Relaxed crystal structures

Ba4AsCl5 (Immm), relaxed in r2SCAN+rVV10:
{"group": "Immm", "cell": {"a": 4.787, "b": 8.544, "c": 17.518}, "sites": [["Ba", "4g", 0, 0.2479, 0], ["Ba", "4i", 0, 0, 0.3108], ["As", "2c", 0.5, 0.5, 0], ["Cl", "2b", 0, 0.5, 0.5], ["Cl", "8l", 0, 0.2606, 0.1756]]}

Ba4SbI5 (Immm), relaxed in r2SCAN+rVV10:
{"group": "Immm", "cell": {"a": 5.161, "b": 9.296, "c": 19.925}, "sites": [["Ba", "4g", 0, 0.2571, 0], ["Ba", "4i", 0, 0, 0.3221], ["Sb", "2c", 0.5, 0.5, 0], ["I", "2b", 0, 0.5, 0.5], ["I", "8l", 0, 0.2408, 0.1718]]}

Ba4NI4F (I222), relaxed in r2SCAN+rVV10:
{"group": "I222", "cell": {"a": 7.449, "b": 14.062, "c": 6.899}, "sites": [["Ba", "8k", 0.1786, 0.0963, 0.2275], ["N", "2a", 0, 0, 0], ["F", "2c", 0, 0, 0.5], ["I", "8k", 0.1647, 0.3512, 0.2399]]}

Ba4NI4Cl (I222), relaxed in r2SCAN+rVV10:
{"group": "I222", "cell": {"a": 7.858, "b": 13.704, "c": 7.434}, "sites": [["Ba", "8k", 0.1902, 0.0995, 0.1946], ["N", "2a", 0, 0, 0], ["Cl", "2c", 0, 0, 0.5], ["I", "8k", 0.1446, 0.3546, 0.2466]]}

Ba4NI4Br (I222), relaxed in r2SCAN+rVV10:
{"group": "I222", "cell": {"a": 7.947, "b": 13.545, "c": 7.77}, "sites": [["Ba", "8k", 0.1918, 0.1002, 0.1835], ["N", "2a", 0, 0, 0], ["Br", "2c", 0, 0, 0.5], ["I", "8k", 0.1381, 0.3548, 0.2567]]}

Ba4NI5 (I222), relaxed in r2SCAN+rVV10:
{"group": "I222", "cell": {"a": 7.911, "b": 13.354, "c": 8.488}, "sites": [["Ba", "8k", 0.192, 0.1014, 0.1689], ["N", "2a", 0, 0, 0], ["I", "2c", 0, 0, 0.5], ["I", "8k", 0.1378, 0.3532, 0.2802]]}

Ba4PI4F (I222), relaxed in r2SCAN+rVV10:
{"group": "I222", "cell": {"a": 8.302, "b": 13.509, "c": 7.223}, "sites": [["Ba", "8k", 0.2038, 0.0995, 0.2671], ["P", "2a", 0, 0, 0], ["F", "2c", 0, 0, 0.5], ["I", "8k", 0.1334, 0.3546, 0.2473]]}

Ba4OSeI4 (I222), relaxed in r2SCAN:
{"group": "I222", "cell": {"a": 8.012, "b": 13.615, "c": 7.759}, "sites": [["Ba", "8k", 0.1908, 0.0972, 0.201], ["O", "2a", 0, 0, 0], ["Se", "2c", 0, 0, 0.5], ["I", "8k", 0.1352, 0.3522, 0.2657]]}

Ba4NAt4Cl (I222), relaxed in r2SCAN+rVV10:
{"group": "I222", "cell": {"a": 7.887, "b": 14.11, "c": 7.508}, "sites": [["Ba", "8k", 0.1852, 0.0982, 0.1949], ["N", "2a", 0, 0, 0], ["Cl", "2c", 0, 0, 0.5], ["At", "8k", 0.1489, 0.3535, 0.2428]]}

Ba4NI2Cl3 (C2), relaxed in r2SCAN:
{"group": "C2", "cell": {"a": 10.488, "b": 13.104, "c": 7.539, "beta": 132.8}, "sites": [["Ba", "4c", 0.2157, 0.104, 0.3765], ["Ba", "4c", 0.825, 0.9006, 0.048], ["N", "2a", 0, -0.0013, 0], ["Cl", "2b", 0, 0.0375, 0.5], ["I", "4c", 0.1422, 0.3587, 0.3881], ["Cl", "4c", 0.8758, 0.6532, 0.1538]]}

Ba4NI2Cl3 (C2), relaxed in r2SCAN+rVV10:
{"group": "C2", "cell": {"a": 10.372, "b": 13.056, "c": 7.386, "beta": 132.8}, "sites": [["Ba", "4c", 0.218, 0.104, 0.3804], ["Ba", "4c", 0.8242, 0.8984, 0.0481], ["N", "2a", 0, -0.0021, 0], ["Cl", "2b", 0, 0.0386, 0.5], ["I", "4c", 0.1451, 0.3578, 0.3898], ["Cl", "4c", 0.873, 0.6509, 0.1436]]}

Ba4NBr4F (I222), relaxed in r2SCAN:
{"group": "I222", "cell": {"a": 7.445, "b": 13.09, "c": 6.696}, "sites": [["Ba", "8k", 0.1916, 0.0994, 0.2275], ["N", "2a", 0, 0, 0], ["F", "2c", 0, 0, 0.5], ["Br", "8k", 0.1509, 0.3549, 0.243]]}

Ba4NI3Cl2 (P1), relaxed in r2SCAN+rVV10:
{"group": "P1", "cell": {"a": 7.817, "b": 8.878, "c": 7.393, "alpha": 60.85, "beta": 88.36, "gamma": 61.98}, "sites": [["Ba", "1a", 0.09, 0.204, 0.093], ["Ba", "1a", 0.9535, 0.7691, 0.369], ["Ba", "1a", 0.6925, 0.1878, 0.7458], ["Ba", "1a", 0.302, 0.8138, 0.9272], ["N", "1a", 0.0053, -0.0105, 0.0373], ["Cl", "1a", 0.9957, 0.0252, 0.5205], ["Cl", "1a", 0.2408, 0.2724, 0.6781], ["I", "1a", 0.8072, 0.6977, 0.955], ["I", "1a", 0.5174, 0.7029, 0.4544], ["I", "1a", 0.4904, 0.2912, 0.1532]]}

Ba4NBr4F (I222), relaxed in r2SCAN+rVV10:
{"group": "I222", "cell": {"a": 7.272, "b": 13.104, "c": 6.643}, "sites": [["Ba", "8k", 0.1918, 0.1009, 0.2286], ["N", "2a", 0, 0, 0], ["F", "2c", 0, 0, 0.5], ["Br", "8k", 0.1558, 0.3545, 0.2413]]}

Ba4NI4F (Pban), relaxed in r2SCAN+rVV10:
{"group": "Pban", "origin": 1, "cell": {"a": 7.469, "b": 14.037, "c": 6.894}, "sites": [["Ba", "8m", 0.1789, 0.096, 0.2279], ["N", "2a", 0, 0, 0], ["F", "2d", 0, 0, 0.5], ["I", "8m", 0.1635, 0.3511, 0.2579]]}

Ba4NI4F (Pnnm), relaxed in r2SCAN+rVV10:
{"group": "Pnnm", "cell": {"a": 7.427, "b": 14.134, "c": 13.829}, "sites": [["Ba", "4g", 0.1673, 0.0947, 0], ["Ba", "8h", 0.8218, 0.0952, 0.2354], ["Ba", "4g", 0.3067, 0.6013, 0], ["N", "4e", 0, 0, 0.1281], ["F", "4e", 0, 0, 0.3814], ["I", "4g", 0.1796, 0.3589, 0], ["I", "8h", 0.8316, 0.3507, 0.2384], ["I", "4g", 0.352, 0.8445, 0]]}
